Relaxed structures from a DFT study of these cases:
- a 2-atom Cu cluster on monolayer MoS2
- a single Cu adatom on monolayer MoS2
- a 3-atom Cu cluster on monolayer MoS2
- a 4-atom Cu cluster on monolayer MoS2
- a 5-atom Cu cluster on monolayer MoS2
- a 6-atom Cu cluster on monolayer MoS2

They can include metastable forms and reference structures, such as a clean host or a free molecule. Learned potentials proposed many of the starting structures, and made any amorphous part.

A slab (Cu5Mo16S32, net moment 0.7 μB), relaxed in rev-vdW-DF2:
53
Lattice="12.6803 0 0 6.3402 10.9815 0 0 0 21.5842" pbc="T T F"
S 1.59 0.918 1.983
S 4.753 0.912 1.985
S 7.923 0.917 1.981
S 11.094 0.914 1.982
S 3.167 3.66 1.984
S 6.34 3.66 1.977
S 9.512 3.662 1.978
S 12.678 3.663 1.987
S 4.756 6.403 1.98
S 7.927 6.407 1.978
S 11.096 6.406 1.988
S 14.268 6.406 1.986
S 9.511 9.148 1.987
S 15.848 9.15 1.98
S 6.339 9.15 1.982
S 12.682 9.153 1.986
Mo 9.507 0.002 3.55
Mo 4.759 2.747 3.548
Mo 7.923 2.749 3.546
Mo 6.342 5.488 3.546
Mo 9.505 5.488 3.55
Mo 4.755 8.233 3.55
Mo 14.264 8.235 3.548
Mo 0.002 0.001 3.551
Mo 3.168 0.003 3.553
Mo 6.343 0.009 3.553
Mo 1.587 2.742 3.552
Mo 11.086 2.742 3.551
Mo 3.179 5.488 3.552
Mo 12.684 5.496 3.555
Mo 7.918 8.23 3.551
Mo 11.102 8.236 3.554
S 1.583 0.914 5.125
S 4.755 0.924 5.122
S 7.929 0.924 5.121
S 11.093 0.91 5.12
S 3.178 3.656 5.122
S 6.341 3.661 5.118
S 9.506 3.661 5.125
S 12.667 3.657 5.123
S 4.764 6.404 5.121
S 7.923 6.402 5.125
S 11.076 6.395 5.145
S 14.285 6.413 5.138
S 9.501 9.141 5.123
S 6.334 9.152 5.12
S 12.696 9.164 5.138
S 15.85 9.151 5.117
Cu 12.259 4.454 7.206
Cu 13.598 6.429 7.249
Cu 9.98 8.396 7.21
Cu 12.36 8.569 7.25
Cu 11.312 6.534 7.881

A slab (Cu5Mo16S32, net moment 1 μB), relaxed in PBEsol:
53
Lattice="12.5632 0 0 6.2816 10.8801 0 0 0 21.3849" pbc="T T F"
S 1.57 0.907 1.964
S 4.705 0.905 1.96
S 7.842 0.901 1.954
S 11.002 0.906 1.962
S 3.142 3.625 1.959
S 6.281 3.628 1.952
S 9.427 3.635 1.962
S 12.566 3.628 1.962
S 4.712 6.347 1.96
S 7.854 6.35 1.963
S 10.993 6.347 1.964
S 14.133 6.349 1.959
S 6.285 9.067 1.963
S 9.421 9.066 1.962
S 12.559 9.062 1.96
S 15.705 9.066 1.952
Mo 9.418 0.002 3.502
Mo 1.576 2.72 3.519
Mo 4.713 2.719 3.517
Mo 7.851 2.715 3.502
Mo 10.996 2.722 3.519
Mo 3.141 5.44 3.518
Mo 6.282 5.44 3.519
Mo 9.421 5.449 3.528
Mo 12.566 5.445 3.519
Mo 4.711 8.161 3.518
Mo 7.854 8.161 3.525
Mo 10.989 8.161 3.522
Mo 14.134 8.162 3.517
Mo 6.289 10.875 3.528
Mo 9.422 10.877 3.522
Mo 12.552 10.874 3.521
S 1.575 0.907 5.086
S 4.707 0.908 5.078
S 7.843 0.902 5.082
S 10.998 0.885 5.09
S 3.148 3.629 5.079
S 6.291 3.621 5.071
S 9.406 3.642 5.09
S 12.567 3.629 5.085
S 4.71 6.346 5.076
S 7.846 6.348 5.085
S 10.995 6.35 5.086
S 14.139 6.352 5.079
S 6.279 9.061 5.085
S 9.423 9.067 5.085
S 12.563 9.062 5.078
S 15.704 9.077 5.071
Cu 8.311 1.173 7.189
Cu 10.775 1.192 7.209
Cu 9.56 3.297 7.209
Cu 11.922 3.258 7.181
Cu 9.542 1.883 9.029

A slab (Cu5Mo16S32, net moment 1 μB), relaxed in rev-vdW-DF2:
53
Lattice="12.6803 0 0 6.3402 10.9815 0 0 0 21.5842" pbc="T T F"
S 1.583 0.915 1.987
S 4.753 0.913 1.984
S 7.912 0.907 1.977
S 11.109 0.912 1.983
S 3.171 3.659 1.982
S 6.338 3.662 1.975
S 9.515 3.674 1.983
S 12.683 3.662 1.982
S 4.756 6.406 1.986
S 7.927 6.407 1.988
S 11.094 6.404 1.987
S 14.265 6.407 1.982
S 15.851 9.148 1.975
S 6.342 9.152 1.988
S 9.509 9.15 1.984
S 12.677 9.151 1.984
Mo 9.507 0.002 3.531
Mo 7.926 2.742 3.531
Mo 11.097 2.746 3.548
Mo 1.591 2.745 3.551
Mo 4.756 2.744 3.55
Mo 3.17 5.49 3.553
Mo 6.341 5.49 3.553
Mo 9.51 5.502 3.564
Mo 12.683 5.496 3.551
Mo 4.755 8.237 3.553
Mo 7.928 8.238 3.556
Mo 11.092 8.238 3.552
Mo 14.265 8.237 3.55
Mo 6.349 10.976 3.564
Mo 9.51 10.978 3.552
Mo 12.668 10.974 3.558
S 1.593 0.916 5.129
S 4.747 0.917 5.123
S 7.92 0.912 5.12
S 11.099 0.894 5.132
S 3.176 3.662 5.123
S 6.35 3.653 5.113
S 9.494 3.674 5.132
S 12.682 3.661 5.123
S 4.754 6.405 5.121
S 7.918 6.409 5.129
S 11.1 6.413 5.129
S 14.269 6.41 5.123
S 6.34 9.143 5.129
S 12.678 9.143 5.123
S 9.512 9.152 5.127
S 15.849 9.163 5.113
Cu 8.379 1.177 7.274
Cu 10.894 1.204 7.297
Cu 9.659 3.341 7.298
Cu 12.057 3.301 7.29
Cu 9.616 1.892 9.136

A slab (Cu6Mo16S32), relaxed in r2SCAN+rVV10:
54
Lattice="12.6896 0 0 6.3448 10.9895 0 0 0 21.6" pbc="T T F"
S 1.588 0.917 2.001
S 4.758 0.916 1.998
S 7.93 0.92 1.999
S 11.106 0.921 1.998
S 3.172 3.663 1.998
S 6.35 3.666 2.006
S 9.516 3.664 2.001
S 12.69 3.665 1.997
S 4.762 6.407 1.999
S 7.93 6.409 2.002
S 11.1 6.408 1.997
S 14.276 6.413 1.995
S 6.352 9.158 1.998
S 9.518 9.157 1.997
S 12.692 9.157 1.995
S 15.861 9.158 1.99
Mo 11.105 8.239 3.549
Mo 17.446 8.247 3.537
Mo 15.865 10.985 3.538
Mo 19.03 10.987 3.545
Mo 4.758 2.747 3.557
Mo 7.932 2.751 3.561
Mo 11.102 2.756 3.556
Mo 14.274 2.755 3.553
Mo 6.349 5.494 3.561
Mo 9.515 5.493 3.556
Mo 12.688 5.498 3.55
Mo 15.855 5.494 3.551
Mo 7.938 8.237 3.557
Mo 14.275 8.242 3.555
Mo 9.523 10.985 3.553
Mo 12.685 10.984 3.551
S 1.585 0.915 5.111
S 4.761 0.915 5.112
S 7.933 0.901 5.11
S 11.099 0.931 5.129
S 3.173 3.665 5.112
S 6.341 3.661 5.119
S 9.517 3.668 5.119
S 12.69 3.674 5.112
S 4.747 6.421 5.11
S 7.936 6.408 5.119
S 11.105 6.412 5.107
S 14.273 6.41 5.111
S 6.355 9.146 5.128
S 9.528 9.153 5.112
S 12.688 9.155 5.111
S 15.849 9.15 5.133
Cu 8.757 0.169 7.044
Cu 4.532 7.493 7.048
Cu 0.766 0.442 7.118
Cu 11.095 0.451 7.322
Cu 5.941 9.381 7.321
Cu 16.393 9.46 8.043

A slab (Cu6Mo16S32), relaxed in r2SCAN+rVV10:
54
Lattice="12.6896 0 0 6.3448 10.9895 0 0 0 21.6" pbc="T T F"
S 1.586 0.915 2.001
S 4.762 0.913 2
S 7.938 0.92 2.001
S 11.103 0.914 1.996
S 3.171 3.66 2.003
S 6.347 3.66 1.992
S 9.515 3.664 1.997
S 12.687 3.662 2
S 4.755 6.409 1.99
S 7.937 6.412 1.995
S 11.102 6.411 2.001
S 14.273 6.411 2.003
S 6.349 9.162 1.995
S 9.52 9.16 2.005
S 12.689 9.162 2
S 15.86 9.161 1.992
Mo 4.768 2.744 3.548
Mo 11.096 2.743 3.547
Mo 6.347 5.491 3.54
Mo 17.446 8.245 3.539
Mo 14.277 8.252 3.548
Mo 3.173 0.002 3.558
Mo 6.35 0.003 3.558
Mo 9.517 -0.001 3.551
Mo 12.687 0.001 3.555
Mo 7.931 2.748 3.552
Mo 14.269 2.743 3.554
Mo 3.172 5.495 3.567
Mo 9.516 5.492 3.556
Mo 12.682 5.491 3.554
Mo 7.929 8.241 3.555
Mo 11.105 8.242 3.558
S 1.584 0.912 5.117
S 4.762 0.916 5.115
S 7.935 0.918 5.114
S 11.102 0.916 5.11
S 3.181 3.646 5.116
S 6.336 3.675 5.126
S 9.517 3.662 5.11
S 12.692 3.665 5.126
S 4.768 6.416 5.112
S 7.928 6.409 5.11
S 11.099 6.411 5.117
S 14.265 6.427 5.116
S 15.868 9.144 5.126
S 6.341 9.156 5.109
S 9.517 9.158 5.11
S 12.691 9.161 5.115
Cu 13.521 4.144 7.141
Cu 5.543 4.427 7.082
Cu 16.12 8.085 7.084
Cu 3.198 4.137 7.313
Cu 14.698 6.197 7.312
Cu 4.217 6.1 8.105

A slab (Cu6Mo16S32), relaxed in r2SCAN+rVV10:
54
Lattice="12.6896 0 0 6.3448 10.9895 0 0 0 21.6" pbc="T T F"
S 1.588 0.917 1.993
S 4.76 0.916 1.996
S 7.929 0.915 1.996
S 11.101 0.917 1.993
S 3.173 3.665 1.996
S 6.344 3.663 1.991
S 9.517 3.665 1.995
S 12.69 3.667 2
S 4.758 6.409 1.996
S 7.932 6.409 1.996
S 11.103 6.41 2.004
S 14.276 6.41 2.004
S 6.345 9.155 1.993
S 9.52 9.156 2
S 12.69 9.158 2.004
S 15.859 9.156 2
Mo 4.763 2.75 3.549
Mo 7.927 2.75 3.549
Mo 6.345 5.49 3.549
Mo 0 0 3.551
Mo 3.173 0.008 3.551
Mo 6.345 0.007 3.557
Mo 9.517 0.007 3.551
Mo 1.593 2.744 3.551
Mo 11.097 2.744 3.551
Mo 3.178 5.491 3.557
Mo 9.511 5.492 3.556
Mo 12.689 5.5 3.553
Mo 4.765 8.238 3.551
Mo 7.925 8.238 3.551
Mo 11.108 8.239 3.553
Mo 14.272 8.24 3.553
S 1.584 0.915 5.11
S 4.757 0.924 5.113
S 7.932 0.925 5.113
S 11.106 0.915 5.111
S 3.179 3.658 5.113
S 6.345 3.663 5.108
S 9.51 3.658 5.113
S 12.69 3.66 5.108
S 4.767 6.407 5.113
S 7.923 6.407 5.113
S 11.085 6.4 5.144
S 14.294 6.4 5.144
S 6.345 9.161 5.111
S 9.514 9.159 5.108
S 12.69 9.179 5.144
S 15.865 9.159 5.108
Cu 12.692 4.607 7.107
Cu 10.337 8.686 7.106
Cu 15.047 8.686 7.109
Cu 11.504 6.641 7.379
Cu 13.878 6.641 7.38
Cu 12.692 8.697 7.379

A slab (Cu6Mo16S32), relaxed in r2SCAN+rVV10:
54
Lattice="12.6896 0 0 6.3448 10.9895 0 0 0 21.6" pbc="T T F"
S 1.583 0.914 2.001
S 4.758 0.912 1.993
S 7.934 0.914 1.999
S 11.104 0.916 2.005
S 3.169 3.665 1.993
S 6.348 3.665 1.993
S 9.519 3.663 1.995
S 12.688 3.663 1.996
S 4.758 6.414 1.999
S 7.932 6.412 1.995
S 11.104 6.411 1.991
S 14.275 6.412 1.996
S 6.345 9.158 2.005
S 9.516 9.157 1.996
S 12.691 9.157 1.996
S 15.861 9.157 2.005
Mo 4.759 2.747 3.549
Mo 9.521 5.497 3.549
Mo 12.686 5.497 3.549
Mo 11.103 8.238 3.549
Mo 7.932 2.755 3.55
Mo 11.104 2.755 3.557
Mo 14.275 2.755 3.551
Mo 6.351 5.492 3.55
Mo 15.855 5.492 3.551
Mo 7.937 8.239 3.557
Mo 14.27 8.239 3.557
Mo 17.448 8.247 3.552
Mo 9.524 10.985 3.552
Mo 12.684 10.985 3.551
Mo 15.866 10.987 3.552
Mo 19.029 10.987 3.554
S 1.589 0.918 5.109
S 4.759 0.919 5.11
S 7.929 0.917 5.108
S 11.102 0.937 5.144
S 3.176 3.662 5.11
S 6.342 3.662 5.109
S 9.516 3.672 5.112
S 12.691 3.672 5.113
S 4.758 6.408 5.108
S 7.938 6.405 5.112
S 11.103 6.411 5.108
S 14.269 6.405 5.113
S 6.363 9.147 5.144
S 15.844 9.147 5.144
S 9.526 9.154 5.113
S 12.681 9.155 5.113
Cu 0.754 0.436 7.096
Cu 8.729 0.429 7.109
Cu 4.733 7.347 7.108
Cu 11.087 0.451 7.367
Cu 5.933 9.378 7.367
Cu 16.253 9.385 7.391

A slab (Cu6Mo16S32), relaxed in r2SCAN+rVV10:
54
Lattice="12.6896 0 0 6.3448 10.9895 0 0 0 21.6" pbc="T T F"
S 1.588 0.915 2.01
S 4.758 0.917 2.011
S 7.931 0.924 1.997
S 11.114 0.913 2.002
S 3.176 3.64 1.993
S 6.345 3.664 2
S 9.522 3.66 1.997
S 12.697 3.655 2.002
S 4.757 6.412 1.975
S 7.931 6.41 2
S 11.096 6.407 1.998
S 14.253 6.415 1.977
S 6.366 9.166 1.993
S 9.516 9.157 2.011
S 12.686 9.16 2.002
S 15.847 9.176 1.977
Mo 6.348 5.494 3.543
Mo 15.834 5.49 3.515
Mo 14.282 8.239 3.542
Mo 17.438 8.269 3.515
Mo 0.007 0.001 3.563
Mo 3.171 0.001 3.569
Mo 6.349 0.004 3.559
Mo 9.517 0.009 3.55
Mo 1.589 2.742 3.563
Mo 11.108 2.745 3.554
Mo 4.77 2.753 3.563
Mo 7.939 2.752 3.553
Mo 9.517 5.486 3.554
Mo 12.681 5.491 3.55
Mo 7.932 8.229 3.564
Mo 11.102 8.237 3.56
S 1.587 0.915 5.127
S 4.764 0.913 5.121
S 7.935 0.921 5.113
S 11.104 0.919 5.115
S 3.193 3.682 5.126
S 6.357 3.67 5.143
S 9.526 3.658 5.114
S 12.687 3.661 5.115
S 4.712 6.438 5.077
S 7.931 6.396 5.144
S 11.1 6.405 5.113
S 14.273 6.401 5.117
S 6.338 9.132 5.125
S 9.521 9.154 5.121
S 12.698 9.154 5.108
S 15.868 9.165 5.117
Cu 6.193 5.588 6.693
Cu 3.917 4.54 7.08
Cu 5.958 8.081 7.081
Cu 15.073 6.399 7.183
Cu 16.27 8.475 7.183
Cu 4.539 6.539 8.135

A slab (Cu6Mo16S32), relaxed in r2SCAN+rVV10:
54
Lattice="12.6896 0 0 6.3448 10.9895 0 0 0 21.6" pbc="T T F"
S 1.589 0.908 2.012
S 4.757 0.908 2.014
S 7.908 0.931 1.984
S 11.126 0.931 1.983
S 3.173 3.652 2.001
S 6.339 3.671 2.001
S 9.516 3.669 1.996
S 12.695 3.67 1.998
S 4.758 6.4 1.986
S 7.929 6.41 2.004
S 11.103 6.411 2.003
S 14.277 6.401 1.984
S 6.358 9.159 1.998
S 9.518 9.152 2.014
S 12.678 9.16 1.999
S 15.863 9.164 1.969
Mo 9.517 0.031 3.508
Mo 11.108 2.759 3.549
Mo 3.171 5.491 3.546
Mo 4.765 8.237 3.527
Mo 14.271 8.236 3.527
Mo 4.761 2.747 3.563
Mo 14.274 2.747 3.561
Mo 7.926 2.759 3.55
Mo 6.341 5.498 3.556
Mo 9.517 5.495 3.557
Mo 12.692 5.498 3.553
Mo 7.932 8.232 3.564
Mo 11.104 8.232 3.564
Mo 9.518 10.981 3.571
Mo 12.697 10.98 3.562
Mo 19.028 10.981 3.56
S 1.58 0.913 5.119
S 4.765 0.912 5.12
S 7.944 0.922 5.111
S 11.092 0.923 5.109
S 3.172 3.663 5.114
S 6.343 3.669 5.117
S 9.518 3.668 5.111
S 12.691 3.67 5.115
S 4.728 6.426 5.126
S 7.932 6.402 5.121
S 11.104 6.401 5.12
S 14.301 6.424 5.122
S 6.321 9.134 5.14
S 9.518 9.15 5.125
S 12.716 9.133 5.142
S 15.862 9.174 5.083
Cu 15.916 7.498 6.885
Cu 5.23 8.992 7.099
Cu 13.866 8.956 7.073
Cu 8.318 0.231 7.176
Cu 10.728 0.247 7.178
Cu 15.881 9.479 8.18

A slab (Cu6Mo16S32), relaxed in PBEsol:
54
Lattice="12.5632 0 0 6.2816 10.8801 0 0 0 21.3849" pbc="T T F"
S 1.574 0.909 1.949
S 10.989 0.909 1.949
S 6.282 3.627 1.946
S 6.282 9.062 1.949
S 4.715 0.902 1.956
S 7.848 0.903 1.956
S 3.139 3.632 1.956
S 9.424 3.632 1.956
S 12.563 3.636 1.964
S 4.706 6.345 1.956
S 7.858 6.345 1.956
S 10.995 6.348 1.976
S 14.132 6.348 1.976
S 9.43 9.062 1.964
S 12.563 9.065 1.976
S 15.696 9.062 1.963
Mo 0 0 3.507
Mo 3.141 0.008 3.513
Mo 6.282 0.005 3.526
Mo 9.422 0.008 3.513
Mo 1.577 2.717 3.513
Mo 4.715 2.722 3.507
Mo 7.848 2.722 3.509
Mo 10.986 2.717 3.513
Mo 3.145 5.438 3.525
Mo 6.282 5.436 3.508
Mo 9.418 5.438 3.525
Mo 12.563 5.446 3.529
Mo 4.718 8.156 3.513
Mo 7.846 8.156 3.513
Mo 10.998 8.158 3.529
Mo 14.129 8.157 3.529
S 1.566 0.904 5.072
S 4.708 0.919 5.077
S 7.856 0.918 5.078
S 10.997 0.904 5.072
S 3.15 3.618 5.077
S 6.281 3.627 5.069
S 9.414 3.618 5.078
S 12.563 3.616 5.072
S 4.723 6.344 5.078
S 7.84 6.344 5.077
S 10.973 6.335 5.126
S 14.154 6.335 5.126
S 6.282 9.071 5.072
S 9.413 9.072 5.072
S 12.563 9.09 5.126
S 15.713 9.072 5.072
Cu 12.564 4.546 7.056
Cu 10.22 8.607 7.055
Cu 14.909 8.607 7.056
Cu 11.378 6.569 7.353
Cu 13.75 6.569 7.354
Cu 12.564 8.623 7.353

A slab (Cu6Mo16S32), relaxed in rev-vdW-DF2:
54
Lattice="12.6803 0 0 6.3402 10.9815 0 0 0 21.5842" pbc="T T F"
S 1.587 0.916 1.98
S 4.757 0.913 1.98
S 7.924 0.913 1.98
S 11.093 0.916 1.979
S 3.169 3.663 1.981
S 6.34 3.66 1.973
S 9.511 3.663 1.981
S 12.68 3.664 1.986
S 4.753 6.405 1.98
S 7.927 6.405 1.98
S 11.095 6.406 1.991
S 14.265 6.406 1.991
S 6.34 9.149 1.979
S 9.513 9.149 1.986
S 15.847 9.149 1.986
S 12.68 9.151 1.991
Mo 0 0 3.549
Mo 3.171 0.007 3.549
Mo 9.509 0.007 3.549
Mo 1.591 2.743 3.549
Mo 4.759 2.748 3.544
Mo 7.921 2.748 3.544
Mo 11.089 2.743 3.549
Mo 6.34 5.486 3.544
Mo 4.761 8.232 3.549
Mo 7.92 8.232 3.549
Mo 6.34 0.006 3.554
Mo 3.175 5.488 3.554
Mo 9.505 5.488 3.554
Mo 12.681 5.495 3.554
Mo 11.099 8.234 3.554
Mo 14.262 8.234 3.554
S 1.583 0.914 5.121
S 4.754 0.925 5.121
S 7.926 0.925 5.121
S 11.097 0.914 5.121
S 3.178 3.655 5.121
S 6.34 3.66 5.116
S 9.502 3.655 5.121
S 12.68 3.656 5.117
S 4.764 6.402 5.121
S 7.916 6.402 5.121
S 6.34 9.153 5.121
S 9.507 9.153 5.117
S 15.854 9.153 5.117
S 11.078 6.396 5.151
S 14.282 6.396 5.151
S 12.68 9.171 5.151
Cu 12.681 4.568 7.178
Cu 10.296 8.699 7.178
Cu 15.066 8.699 7.178
Cu 11.477 6.627 7.445
Cu 13.885 6.627 7.446
Cu 12.681 8.712 7.446

A slab (Cu6Mo16S32), relaxed in PBEsol:
54
Lattice="12.5632 0 0 6.2816 10.8801 0 0 0 21.3849" pbc="T T F"
S 14.113 6.351 1.941
S 15.69 9.083 1.941
S 1.57 0.907 1.967
S 4.713 0.91 1.968
S 7.851 0.914 1.958
S 11.003 0.9 1.959
S 3.146 3.605 1.955
S 6.28 3.632 1.966
S 9.424 3.626 1.954
S 12.574 3.621 1.959
S 4.712 6.347 1.95
S 7.847 6.345 1.966
S 10.986 6.344 1.958
S 6.303 9.073 1.955
S 9.421 9.063 1.968
S 12.561 9.068 1.963
Mo 0.006 0 3.526
Mo 3.14 0.001 3.526
Mo 6.286 0.003 3.523
Mo 9.421 0.009 3.514
Mo 1.574 2.714 3.526
Mo 4.722 2.725 3.528
Mo 7.859 2.725 3.517
Mo 10.997 2.718 3.511
Mo 6.282 5.44 3.521
Mo 9.422 5.431 3.517
Mo 12.555 5.436 3.514
Mo 15.676 5.435 3.487
Mo 7.854 8.148 3.528
Mo 10.992 8.155 3.522
Mo 14.141 8.156 3.509
Mo 17.265 8.187 3.487
S 1.573 0.905 5.09
S 4.714 0.902 5.085
S 7.855 0.913 5.079
S 10.993 0.915 5.078
S 3.16 3.641 5.09
S 6.294 3.625 5.115
S 9.434 3.62 5.078
S 12.556 3.622 5.078
S 7.86 6.337 5.115
S 10.99 6.341 5.078
S 14.129 6.336 5.086
S 4.654 6.38 5.066
S 6.278 9.043 5.09
S 9.429 9.066 5.085
S 12.571 9.062 5.074
S 15.711 9.076 5.086
Cu 6.165 5.512 6.626
Cu 3.904 4.468 7.027
Cu 5.934 7.99 7.029
Cu 14.932 6.319 7.139
Cu 16.126 8.39 7.139
Cu 4.524 6.456 8.099

A slab (Cu6Mo16S32), relaxed in rev-vdW-DF2:
54
Lattice="12.6803 0 0 6.3402 10.9815 0 0 0 21.5842" pbc="T T F"
S 1.587 0.914 1.994
S 4.753 0.917 1.996
S 7.923 0.922 1.981
S 11.106 0.912 1.985
S 3.174 3.642 1.98
S 6.34 3.661 1.984
S 9.516 3.658 1.978
S 12.688 3.653 1.985
S 4.752 6.408 1.967
S 7.924 6.406 1.984
S 11.088 6.404 1.982
S 14.247 6.41 1.965
S 6.359 9.157 1.98
S 9.508 9.151 1.997
S 12.677 9.153 1.987
S 15.838 9.165 1.965
Mo 9.509 0.009 3.546
Mo 7.933 2.75 3.548
Mo 11.099 2.743 3.549
Mo 6.342 5.489 3.543
Mo 9.51 5.482 3.549
Mo 12.672 5.487 3.546
Mo 15.825 5.486 3.521
Mo 14.271 8.233 3.543
Mo 17.427 8.261 3.521
Mo 0.006 0 3.559
Mo 3.168 0.001 3.567
Mo 6.344 0.004 3.556
Mo 1.588 2.74 3.559
Mo 4.766 2.751 3.561
Mo 7.925 8.224 3.561
Mo 11.094 8.231 3.557
S 1.585 0.915 5.137
S 4.762 0.914 5.131
S 7.928 0.921 5.121
S 11.095 0.92 5.123
S 3.189 3.677 5.135
S 6.354 3.668 5.147
S 9.519 3.655 5.122
S 12.676 3.659 5.123
S 4.714 6.429 5.095
S 7.926 6.39 5.147
S 11.092 6.4 5.122
S 14.26 6.397 5.125
S 6.335 9.127 5.135
S 9.515 9.147 5.132
S 12.687 9.148 5.119
S 15.855 9.161 5.125
Cu 6.199 5.576 6.789
Cu 3.9 4.517 7.154
Cu 15.025 6.396 7.248
Cu 5.963 8.095 7.156
Cu 16.238 8.499 7.248
Cu 4.519 6.543 8.219
